Relaxed crystal structures

Tl4HgTe3 (Ibam), relaxed in r2SCAN+rVV10:
{"group": "Ibam", "cell": {"a": 8.101, "b": 8.828, "c": 14.491}, "sites": [["Tl", "16k", 0.1485, 0.6461, 0.1576], ["Hg", "4c", 0, 0, 0], ["Te", "4a", 0, 0, 0.25], ["Te", "8j", 0.2969, 0.86, 0]]}

Tl4CdTe3 (Ibam), relaxed in r2SCAN+rVV10:
{"group": "Ibam", "cell": {"a": 8.446, "b": 9.045, "c": 13.119}, "sites": [["Tl", "16k", 0.1482, 0.6454, 0.1609], ["Cd", "4c", 0, 0, 0], ["Te", "4a", 0, 0, 0.25], ["Te", "8j", 0.3042, 0.8605, 0]]}

Tl4HgTe3 (Iba2), relaxed in r2SCAN+rVV10:
{"group": "Iba2", "cell": {"a": 8.156, "b": 8.915, "c": 14.32}, "sites": [["Tl", "8c", 0.1397, 0.6492, 0.16], ["Tl", "8c", 0.1504, 0.6433, 0.8481], ["Hg", "4a", 0, 0, 0.0429], ["Te", "4a", 0, 0, 0.2514], ["Te", "8c", 0.294, 0.8626, 1.002]]}
